Relaxed structures: PbB2Se4

In PbB2Se4, every Se atom was replaced by S or Te. Each began in the structure of PbB2Se4, and the atoms and the lattice relaxed within its symmetry.

PbB2Se4 (I422), relaxed in PBEsol (GPAW):
{"group": "I422", "cell": {"a": 7.413, "c": 5.47}, "sites": [["B", "4c", 0, 0.5, 0], ["Pb", "2a", 0, 0, 0], ["Se", "8j", 0.1478, 0.3522, 0.75]]}

PbB2Se4 (I422), relaxed in AM05 (Quantum ESPRESSO):
{"group": "I422", "cell": {"a": 7.467, "c": 5.479}, "sites": [["B", "4c", 0, 0.5, 0], ["Pb", "2a", 0, 0, 0], ["Se", "8j", 0.1462, 0.3538, 0.75]]}

PbB2Se4 (I422), relaxed in WC (SIESTA):
{"group": "I422", "cell": {"a": 7.468, "c": 5.483}, "sites": [["B", "4c", 0, 0.5, 0], ["Pb", "2a", 0, 0, 0], ["Se", "8j", 0.1484, 0.3516, 0.75]]}

PbB2S4 (I422), relaxed in HSE06 (VASP):
{"group": "I422", "cell": {"a": 7.237, "c": 5.16}, "sites": [["B", "4c", 0, 0.5, 0], ["Pb", "2a", 0, 0, 0], ["S", "8j", 0.1392, 0.3608, 0.75]]}

PbB2Te4 (I422), relaxed in AM05 (Quantum ESPRESSO):
{"group": "I422", "cell": {"a": 7.906, "c": 6.025}, "sites": [["B", "4c", 0, 0.5, 0], ["Pb", "2a", 0, 0, 0], ["Te", "8j", 0.1532, 0.3468, 0.75]]}

PbB2Te4 (I422), relaxed in r2SCAN (VASP):
{"group": "I422", "cell": {"a": 8.009, "c": 6.077}, "sites": [["B", "4c", 0, 0.5, 0], ["Pb", "2a", 0, 0, 0], ["Te", "8j", 0.1506, 0.3494, 0.75]]}

PbB2Te4 (I422), relaxed in HSE06 (VASP):
{"group": "I422", "cell": {"a": 7.976, "c": 6.051}, "sites": [["B", "4c", 0, 0.5, 0], ["Pb", "2a", 0, 0, 0], ["Te", "8j", 0.1501, 0.3499, 0.75]]}

PbB2Te4 (I422), relaxed in WC (SIESTA):
{"group": "I422", "cell": {"a": 7.888, "c": 6.019}, "sites": [["B", "4c", 0, 0.5, 0], ["Pb", "2a", 0, 0, 0], ["Te", "8j", 0.1551, 0.3449, 0.75]]}

PbB2S4 (I422), held on the lattice of PbB2Se4, relaxed in PBEsol (GPAW):
{"group": "I422", "cell": {"a": 7.413, "c": 5.47}, "sites": [["B", "4c", 0, 0.5, 0], ["Pb", "2a", 0, 0, 0], ["S", "8j", 0.1346, 0.3654, 0.75]]}

PbB2S4 (I422), held on the lattice of PbB2Se4, relaxed in r2SCAN (VASP):
{"group": "I422", "cell": {"a": 7.536, "c": 5.513}, "sites": [["B", "4c", 0, 0.5, 0], ["Pb", "2a", 0, 0, 0], ["S", "8j", 0.1325, 0.3675, 0.75]]}

PbB2S4 (I422), held on the lattice of PbB2Se4, relaxed in HSE06 (VASP):
{"group": "I422", "cell": {"a": 7.533, "c": 5.497}, "sites": [["B", "4c", 0, 0.5, 0], ["Pb", "2a", 0, 0, 0], ["S", "8j", 0.1315, 0.3685, 0.75]]}
